Relaxed surfaces of ScFeGa3 (Pm-3m)

Miller indices refer to the conventional cell with roughly a = 6.1 Å. A slab's termination, or an adsorbate's site, needn't be the most stable one. Unless it was free, the lattice is the bulk crystal's, which may come from another functional.

A (110) slab (9 Fe, 27 Ga and 9 Sc atoms, net moment 5.4 μB), relaxed in r2SCAN with the first 15 atoms held:
45
Lattice="6.088 0 0 0 8.7643 0 0 0 26.1551" pbc="T T F"
Fe 3.044 0 11.832
Ga 1.308 1.891 11.832
Ga 4.78 1.891 11.832
Sc 0 4.382 11.832
Ga 3.044 4.382 11.832
Ga 1.308 6.873 11.832
Ga 4.78 6.873 11.832
Ga 1.308 0 13.724
Ga 4.78 0 13.724
Fe 0 2.191 14.023
Sc 3.044 2.191 14.023
Fe 0 6.573 14.023
Sc 3.044 6.573 14.023
Ga 1.308 4.382 14.323
Ga 4.78 4.382 14.323
Ga 3.044 0 7.246
Ga 1.402 2.47 7.256
Ga 4.686 2.47 7.256
Ga 1.402 6.295 7.256
Ga 4.686 6.295 7.256
Sc 0 0 7.464
Fe 3.044 4.382 7.537
Ga 1.254 4.382 9.227
Ga 4.834 4.382 9.227
Fe 0 2.174 9.614
Fe 0 6.59 9.614
Sc 3.044 2.278 9.713
Sc 3.044 6.486 9.713
Ga 1.368 0 9.889
Ga 4.721 0 9.889
Sc 0 0 16.245
Ga 3.044 0 16.191
Ga 1.298 2.53 16.218
Ga 4.79 2.53 16.218
Ga 1.298 6.235 16.218
Ga 4.79 6.235 16.218
Fe 3.044 4.382 16.28
Sc 3.044 2.091 18.29
Ga 1.277 4.382 18.323
Ga 4.811 4.382 18.323
Sc 3.044 6.673 18.29
Fe 0 2.111 18.354
Fe 0 6.653 18.354
Ga 1.281 0 18.96
Ga 4.807 0 18.96

A (111) slab (9 Fe, 27 Ga and 9 Sc atoms, net moment 5.5 μB), relaxed in r2SCAN with the first 18 atoms held:
45
Lattice="8.6874 0 0 4.2664 7.5676 0 0 0 25.5698" pbc="T T F"
Sc 2.056 1.201 11.007
Sc 6.4 1.201 11.007
Sc 4.189 4.985 11.007
Ga 6.662 3.892 11.778
Ga 10.404 3.887 11.771
Ga 8.495 7.153 11.771
Ga 12.837 7.499 12.264
Ga 4.189 2.447 12.785
Fe 8.533 2.447 12.785
Fe 6.322 6.231 12.785
Fe 10.666 6.231 12.785
Ga 8.495 4.963 13.306
Ga 1.716 1.003 13.792
Ga 6.662 1.007 13.799
Ga 4.149 5.309 13.799
Sc 6.322 3.694 14.563
Sc 10.666 3.694 14.563
Sc 8.456 7.477 14.563
Sc 6.255 6.414 7.67
Sc 10.841 6.366 7.659
Ga 4.223 4.549 8.01
Ga 6.203 1.525 8.104
Ga 2.232 1.595 8.092
Ga 8.557 4.924 8.396
Ga 8.594 0.19 9.123
Fe 6.37 3.807 9.144
Fe 8.509 7.543 9.132
Fe 10.773 3.832 9.153
Ga 4.232 2.48 9.616
Ga 8.573 2.809 9.994
Ga 6.698 6.065 10.257
Ga 10.36 6.072 10.259
Ga 8.498 2.057 15.291
Ga 6.054 6.364 15.599
Ga 10.858 6.365 15.573
Ga 4.159 2.473 15.966
Fe 1.953 1.246 16.442
Fe 6.326 1.212 16.438
Fe 4.1 4.961 16.377
Ga 8.468 5.078 16.476
Ga 12.779 7.431 17.03
Ga 4.139 0.214 17.383
Ga 2.299 3.673 17.475
Ga 5.978 3.751 17.485
Sc 8.463 2.562 17.898

A (100) slab (6 Fe, 18 Ga and 6 Sc atoms, net moment 5 μB), relaxed in r2SCAN with the first 11 atoms held:
30
Lattice="6.088 0 0 0 6.1973 0 0 0 25.5334" pbc="T T F"
Fe 0 0 11.886
Sc 3.044 0 11.886
Sc 0 3.099 11.886
Ga 3.044 3.099 11.886
Ga 1.308 1.337 13.647
Ga 4.78 1.337 13.647
Ga 1.308 4.86 13.647
Ga 4.78 4.86 13.647
Fe 3.044 0 14.985
Fe 0 3.099 14.985
Sc 3.044 3.099 14.985
Ga 1.303 1.305 7.46
Ga 4.785 1.305 7.46
Ga 1.303 4.893 7.46
Ga 4.785 4.893 7.46
Fe 3.044 0 8.71
Fe 0 3.099 8.653
Sc 3.044 3.099 8.869
Ga 1.301 1.329 10.131
Ga 4.787 1.329 10.131
Ga 1.301 4.868 10.131
Ga 4.787 4.868 10.131
Ga 1.334 1.367 16.347
Ga 4.754 1.367 16.347
Ga 1.334 4.83 16.347
Ga 4.754 4.83 16.347
Sc 3.044 0 18.043
Sc 0 3.099 18.037
Ga 3.044 3.099 18.042
Fe 0 0 18.134

A (210) slab (12 Fe, 36 Ga and 12 Sc atoms, net moment 6.7 μB), relaxed in r2SCAN with the first 22 atoms held:
60
Lattice="6.088 0 0 0 13.8576 0 0 0 25.607" pbc="T T F"
Ga 1.308 10.488 11.039
Ga 4.78 10.488 11.039
Ga 1.308 3.749 11.418
Ga 4.78 3.749 11.418
Fe 3.044 5.543 12.016
Fe 0 12.472 12.016
Sc 3.044 12.472 12.016
Ga 1.308 7.337 12.614
Ga 4.78 7.337 12.614
Ga 1.308 0.598 12.993
Ga 4.78 0.598 12.993
Fe 0 2.772 13.402
Sc 3.044 2.772 13.402
Sc 0 9.7 13.402
Ga 3.044 9.7 13.402
Ga 1.308 4.945 13.81
Ga 4.78 4.945 13.81
Ga 1.308 12.063 14.189
Ga 4.78 12.063 14.189
Fe 3.044 0 14.787
Fe 0 6.929 14.787
Sc 3.044 6.929 14.787
Ga 1.311 11.805 7.514
Ga 4.777 11.805 7.514
Fe 0 0.095 7.934
Ga 3.044 7.242 7.903
Ga 1.277 2.341 7.991
Ga 4.812 2.341 7.991
Sc 0 6.885 8.01
Sc 3.044 0.179 8.091
Ga 1.344 9.319 8.499
Ga 4.744 9.319 8.499
Fe 0 4.164 9.207
Sc 3.044 4.169 9.174
Fe 3.044 11.106 9.192
Ga 1.312 12.911 9.92
Ga 4.776 12.911 9.92
Ga 1.371 6.151 10.208
Ga 4.717 6.151 10.208
Sc 0 1.423 10.547
Fe 0 8.333 10.614
Ga 3.044 1.501 10.653
Sc 3.044 8.387 10.753
Ga 1.297 1.823 15.346
Ga 4.792 1.823 15.346
Ga 1.291 8.859 15.737
Ga 4.797 8.859 15.737
Sc 3.044 11.004 16.063
Sc 0 4.207 16.228
Fe 0 11.069 16.181
Ga 3.044 4.459 16.695
Ga 1.337 13.152 16.812
Ga 4.751 13.152 16.812
Ga 1.319 6.55 17.158
Ga 4.769 6.55 17.158
Fe 0 1.379 17.432
Sc 3.044 1.505 17.362
Fe 3.044 8.342 17.527
Ga 1.276 9.935 18.126
Ga 4.812 9.935 18.126
